Relaxed structures from a DFT study of CH adsorbed on Si-terminated tetragonal MoSi2(112) precovered with 16.9 Si per nm²

They can include metastable forms and reference structures, such as a clean host or a free molecule. Learned potentials proposed many of the starting structures, and made any amorphous part.

A slab (CHMo24Si81), relaxed in rev-vdW-DF2 with the first 48 atoms held:
107
Lattice="12.8556 0 0 -3.222 9.6417 0 0 0 27.5" pbc="T T F"
Si 3.178 3.18 6
Si 9.606 3.18 6
Si -0.039 6.394 6
Si 6.389 6.394 6
Si 3.172 9.608 6
Si 9.6 9.608 6
Si 5.609 2.397 6.673
Si 12.036 2.397 6.673
Si 2.392 5.611 6.673
Si 8.82 5.611 6.673
Si -0.825 8.825 6.673
Si 5.603 8.825 6.673
Mo 1.581 1.583 7.321
Mo 8.009 1.583 7.321
Mo 4.793 4.797 7.321
Mo 11.22 4.797 7.321
Mo 1.576 8.011 7.321
Mo 8.004 8.011 7.321
Si 3.982 0.769 7.968
Si 10.41 0.769 7.968
Si 0.765 3.983 7.968
Si 7.193 3.983 7.968
Si 3.977 7.197 7.968
Si 10.404 7.197 7.968
Si 3.196 3.199 8.641
Si 9.624 3.199 8.641
Si -0.02 6.413 8.641
Si 6.407 6.413 8.641
Si 3.191 9.627 8.641
Si 9.619 9.627 8.641
Mo 5.597 2.385 9.289
Mo 12.024 2.385 9.289
Mo 2.38 5.599 9.289
Mo 8.808 5.599 9.289
Mo -0.836 8.813 9.289
Mo 5.591 8.813 9.289
Si 1.57 1.571 9.937
Si 7.997 1.571 9.937
Si 4.781 4.785 9.937
Si 11.209 4.785 9.937
Si 1.564 7.999 9.937
Si 7.992 7.999 9.937
Si 4 0.787 10.609
Si 10.428 0.787 10.609
Si 0.784 4.001 10.609
Si 7.212 4.001 10.609
Si 3.995 7.215 10.609
Si 10.423 7.215 10.609
Mo 12.848 0.002 11.304
Mo 3.172 3.184 11.285
Mo 9.597 3.177 11.289
Mo -0.013 6.388 11.295
Mo 6.412 6.411 11.293
Mo 3.168 9.629 11.279
Si 5.584 2.418 11.883
Si 12.017 2.413 11.89
Si 2.379 5.59 11.913
Si -0.819 8.803 11.894
Si 5.605 8.8 11.942
Si 8.811 5.59 11.995
Si 1.632 7.991 12.399
Si 1.618 1.597 12.537
Si 8.033 8.056 12.54
Si 8.006 1.59 12.576
Si 4.767 4.829 12.606
Si 11.116 4.793 12.751
Mo 10.436 0.796 13.246
Mo 7.097 3.981 13.239
Mo 3.958 7.232 13.187
Mo -2.336 7.29 13.218
Mo 4.039 0.74 13.298
Mo 0.786 3.959 13.345
Si 6.446 0 13.79
Si 12.836 0.016 13.839
Si 3.226 3.128 13.831
Si 0.02 6.377 13.836
Si 6.567 6.404 13.8
Si 9.388 3.115 13.885
Si 11.582 2.944 14.485
Si -0.953 9.027 14.544
Si 2.882 5.33 14.576
Si 5.788 2.224 14.657
Si 5.365 9.369 14.697
Si 1.62 8.046 14.811
Si 8.626 7.206 14.927
Si 1.085 2.066 15.174
Si 6.042 4.627 15.586
Si 5.215 6.922 15.746
Si 7.889 9.497 15.652
Si 3.32 1.352 15.799
Si -1.517 6.799 15.803
Si 0.244 4.974 15.939
Si 8.137 3.543 15.957
Si 11.243 3.65 16.71
Si 3.059 7.478 16.675
Si 12.294 1.577 16.915
Si 6.714 1.89 16.881
Si 4.607 3.132 16.928
Si 2.457 5.151 16.95
Si -0.679 8.817 16.947
Si 9.321 6.2 16.98
Si 4.464 9.402 17.02
C 9.482 4.292 17.118
Si 6.585 8.303 17.227
Si -2.956 9.152 17.588
H 9.186 3.982 18.138
Si 8.461 7.612 18.719

A slab (CHMo24Si81), relaxed in rev-vdW-DF2 with the first 48 atoms held:
107
Lattice="12.8556 0 0 -3.222 9.6417 0 0 0 27.5" pbc="T T F"
Si 3.178 3.18 6
Si 9.606 3.18 6
Si -0.039 6.394 6
Si 6.389 6.394 6
Si 3.172 9.608 6
Si 9.6 9.608 6
Si 5.609 2.397 6.673
Si 12.036 2.397 6.673
Si 2.392 5.611 6.673
Si 8.82 5.611 6.673
Si -0.825 8.825 6.673
Si 5.603 8.825 6.673
Mo 1.581 1.583 7.321
Mo 8.009 1.583 7.321
Mo 4.793 4.797 7.321
Mo 11.22 4.797 7.321
Mo 1.576 8.011 7.321
Mo 8.004 8.011 7.321
Si 3.982 0.769 7.968
Si 10.41 0.769 7.968
Si 0.765 3.983 7.968
Si 7.193 3.983 7.968
Si 3.977 7.197 7.968
Si 10.404 7.197 7.968
Si 3.196 3.199 8.641
Si 9.624 3.199 8.641
Si -0.02 6.413 8.641
Si 6.407 6.413 8.641
Si 3.191 9.627 8.641
Si 9.619 9.627 8.641
Mo 5.597 2.385 9.289
Mo 12.024 2.385 9.289
Mo 2.38 5.599 9.289
Mo 8.808 5.599 9.289
Mo -0.836 8.813 9.289
Mo 5.591 8.813 9.289
Si 1.57 1.571 9.937
Si 7.997 1.571 9.937
Si 4.781 4.785 9.937
Si 11.209 4.785 9.937
Si 1.564 7.999 9.937
Si 7.992 7.999 9.937
Si 4 0.787 10.609
Si 10.428 0.787 10.609
Si 0.784 4.001 10.609
Si 7.212 4.001 10.609
Si 3.995 7.215 10.609
Si 10.423 7.215 10.609
Mo 3.178 3.184 11.271
Mo 9.605 3.181 11.29
Mo -0.008 6.387 11.331
Mo 6.425 6.412 11.281
Mo 3.148 9.63 11.281
Mo 9.617 9.638 11.281
Si 5.582 2.412 11.88
Si 12.01 2.414 11.91
Si 2.38 5.588 11.918
Si -0.812 8.79 11.902
Si 5.589 8.82 11.926
Si 8.832 5.576 11.993
Si 1.607 1.603 12.532
Si 1.657 7.959 12.518
Si 8.011 8.076 12.479
Si 7.977 1.587 12.595
Si 4.785 4.819 12.601
Si 11.161 4.798 12.76
Mo 4.034 7.217 13.14
Mo 10.37 0.84 13.221
Mo 7.109 3.976 13.217
Mo -2.362 7.266 13.221
Mo 4.028 0.791 13.31
Mo 0.823 3.93 13.342
Si 3.252 3.173 13.785
Si 6.674 6.399 13.771
Si 3.134 9.49 13.816
Si 9.454 9.593 13.837
Si 9.426 3.166 13.873
Si 0.082 6.467 13.933
Si -1.147 9.187 14.448
Si 5.966 2.137 14.613
Si 11.61 2.981 14.581
Si 2.874 5.375 14.563
Si 5.343 9.41 14.691
Si 8.683 7.333 14.998
Si 1.152 1.988 15.219
Si 1.244 8.527 15.259
Si 5.966 4.602 15.499
Si 11.027 0.033 15.599
Si 5.187 6.909 15.588
Si -1.641 6.495 15.707
Si 3.489 1.491 15.848
Si 8.168 3.822 15.883
Si 0.402 4.902 15.919
Si 3.088 7.555 16.444
Si -1.162 8.647 16.752
C 0.541 9.47 16.807
Si 6.852 2.067 16.869
Si 11.605 3.487 16.938
Si -0.403 1.276 16.988
Si 4.679 3.263 17.031
Si 9.781 5.112 17.043
Si 2.548 5.272 16.95
Si 6.518 8.265 17.012
Si 4.448 9.478 16.99
Si 8.728 7.293 17.424
H 1.114 9.525 17.745
Si -2.792 9.107 18.376

A slab (CHMo24Si81), relaxed in rev-vdW-DF2 with the first 48 atoms held:
107
Lattice="12.8556 0 0 -3.222 9.6417 0 0 0 27.5" pbc="T T F"
Si 3.178 3.18 6
Si 9.606 3.18 6
Si -0.039 6.394 6
Si 6.389 6.394 6
Si 3.172 9.608 6
Si 9.6 9.608 6
Si 5.609 2.397 6.673
Si 12.036 2.397 6.673
Si 2.392 5.611 6.673
Si 8.82 5.611 6.673
Si -0.825 8.825 6.673
Si 5.603 8.825 6.673
Mo 1.581 1.583 7.321
Mo 8.009 1.583 7.321
Mo 4.793 4.797 7.321
Mo 11.22 4.797 7.321
Mo 1.576 8.011 7.321
Mo 8.004 8.011 7.321
Si 3.982 0.769 7.968
Si 10.41 0.769 7.968
Si 0.765 3.983 7.968
Si 7.193 3.983 7.968
Si 3.977 7.197 7.968
Si 10.404 7.197 7.968
Si 3.196 3.199 8.641
Si 9.624 3.199 8.641
Si -0.02 6.413 8.641
Si 6.407 6.413 8.641
Si 3.191 9.627 8.641
Si 9.619 9.627 8.641
Mo 5.597 2.385 9.289
Mo 12.024 2.385 9.289
Mo 2.38 5.599 9.289
Mo 8.808 5.599 9.289
Mo -0.836 8.813 9.289
Mo 5.591 8.813 9.289
Si 1.57 1.571 9.937
Si 7.997 1.571 9.937
Si 4.781 4.785 9.937
Si 11.209 4.785 9.937
Si 1.564 7.999 9.937
Si 7.992 7.999 9.937
Si 4 0.787 10.609
Si 10.428 0.787 10.609
Si 0.784 4.001 10.609
Si 7.212 4.001 10.609
Si 3.995 7.215 10.609
Si 10.423 7.215 10.609
Mo 9.618 9.63 11.247
Mo 3.181 3.179 11.274
Mo 9.598 3.183 11.283
Mo 0.003 6.383 11.326
Mo 6.387 6.434 11.311
Mo 3.171 9.602 11.284
Si 5.58 2.411 11.888
Si 12.027 2.427 11.885
Si 2.383 5.601 11.909
Si -0.812 8.773 11.904
Si 5.607 8.832 11.899
Si 8.826 5.577 12.001
Si 8.021 8.069 12.466
Si 1.581 1.595 12.551
Si 7.996 1.603 12.616
Si 4.783 4.798 12.637
Si 1.633 7.965 12.573
Si 11.162 4.787 12.731
Mo 10.431 0.876 13.185
Mo 7.122 3.994 13.206
Mo -2.395 7.249 13.174
Mo 4.05 0.708 13.309
Mo 0.842 3.97 13.306
Mo 4.08 7.286 13.36
Si 3.226 3.077 13.839
Si 6.613 6.445 13.816
Si 3.193 9.589 13.773
Si 9.461 9.586 13.776
Si 9.468 3.198 13.878
Si 0 6.363 13.959
Si 2.927 5.308 14.433
Si -1.242 9.346 14.432
Si 11.664 2.921 14.54
Si 5.986 2.158 14.623
Si 5.468 9.441 14.571
Si 8.668 7.371 14.982
Si 0.929 8.362 15.152
Si 1.231 2.526 15.477
Si 6.135 4.616 15.49
Si 11.085 0.067 15.577
Si -1.808 6.573 15.655
Si 3.413 1.475 15.764
Si 8.294 3.824 15.909
Si 5.274 6.767 15.911
Si 3.087 7.956 15.892
Si 0.618 4.851 16.057
Si -0.978 8.642 16.635
Si 7.773 0.028 16.735
Si 4.667 3.201 16.809
Si 2.896 4.954 16.767
Si 6.888 2.17 16.907
Si 11.656 3.52 16.91
Si -0.305 1.305 16.952
Si 9.847 5.132 17.098
C 3.704 6.607 17.07
Si 6.566 8.378 17.079
Si 8.873 7.388 17.427
H 3.912 6.953 18.094
Si -2.572 9.187 18.363

A slab (CHMo24Si81), relaxed in rev-vdW-DF2 with the first 48 atoms held:
107
Lattice="12.8556 0 0 -3.222 9.6417 0 0 0 27.5" pbc="T T F"
Si 3.178 3.18 6
Si 9.606 3.18 6
Si -0.039 6.394 6
Si 6.389 6.394 6
Si 3.172 9.608 6
Si 9.6 9.608 6
Si 5.609 2.397 6.673
Si 12.036 2.397 6.673
Si 2.392 5.611 6.673
Si 8.82 5.611 6.673
Si -0.825 8.825 6.673
Si 5.603 8.825 6.673
Mo 1.581 1.583 7.321
Mo 8.009 1.583 7.321
Mo 4.793 4.797 7.321
Mo 11.22 4.797 7.321
Mo 1.576 8.011 7.321
Mo 8.004 8.011 7.321
Si 3.982 0.769 7.968
Si 10.41 0.769 7.968
Si 0.765 3.983 7.968
Si 7.193 3.983 7.968
Si 3.977 7.197 7.968
Si 10.404 7.197 7.968
Si 3.196 3.199 8.641
Si 9.624 3.199 8.641
Si -0.02 6.413 8.641
Si 6.407 6.413 8.641
Si 3.191 9.627 8.641
Si 9.619 9.627 8.641
Mo 5.597 2.385 9.289
Mo 12.024 2.385 9.289
Mo 2.38 5.599 9.289
Mo 8.808 5.599 9.289
Mo -0.836 8.813 9.289
Mo 5.591 8.813 9.289
Si 1.57 1.571 9.937
Si 7.997 1.571 9.937
Si 4.781 4.785 9.937
Si 11.209 4.785 9.937
Si 1.564 7.999 9.937
Si 7.992 7.999 9.937
Si 4 0.787 10.609
Si 10.428 0.787 10.609
Si 0.784 4.001 10.609
Si 7.212 4.001 10.609
Si 3.995 7.215 10.609
Si 10.423 7.215 10.609
Mo 3.184 3.187 11.299
Mo 9.604 3.181 11.284
Mo -0.005 6.38 11.301
Mo 6.41 6.427 11.317
Mo 3.163 9.623 11.273
Mo 9.624 9.635 11.275
Si 5.579 2.415 11.877
Si 12.01 2.41 11.896
Si 2.385 5.6 11.918
Si -0.806 8.777 11.895
Si 5.591 8.823 11.927
Si 8.841 5.58 11.989
Si 1.612 1.594 12.508
Si 1.635 7.967 12.524
Si 8.018 8.083 12.47
Si 7.996 1.59 12.6
Si 4.784 4.831 12.632
Si 11.155 4.782 12.73
Mo 10.39 0.844 13.215
Mo 7.118 3.987 13.205
Mo -2.351 7.254 13.202
Mo 4.01 7.254 13.214
Mo 4.053 0.723 13.29
Mo 0.822 3.929 13.307
Si 6.77 6.416 13.819
Si 3.181 9.554 13.771
Si 9.455 9.562 13.825
Si 3.239 3.127 13.881
Si 9.426 3.174 13.883
Si 0.062 6.381 13.862
Si -1.165 9.285 14.447
Si 2.865 5.356 14.541
Si 5.981 2.139 14.572
Si 11.614 2.94 14.559
Si 5.38 9.444 14.71
Si 8.76 7.341 15.024
Si 1.108 8.332 15.076
Si 1.139 2.072 15.185
Si 6.019 4.671 15.442
Si 5.335 6.984 15.624
Si 7.834 9.601 15.606
Si -1.63 6.435 15.655
Si 3.429 1.51 15.799
Si 8.14 3.761 15.919
Si 0.437 4.856 15.876
Si 3.107 7.546 16.178
Si -0.859 8.531 16.632
Si 4.441 3.469 16.797
Si -0.33 1.222 16.948
Si 6.604 2.148 16.895
Si 11.668 3.432 16.92
Si 2.545 5.33 16.943
Si 4.302 9.605 16.923
Si 9.833 5.038 17.001
Si 6.718 8.139 17.217
Si 8.934 7.243 17.447
C 5.562 9.157 18.136
Si -2.524 9.085 18.271
H 5.652 9.521 19.16
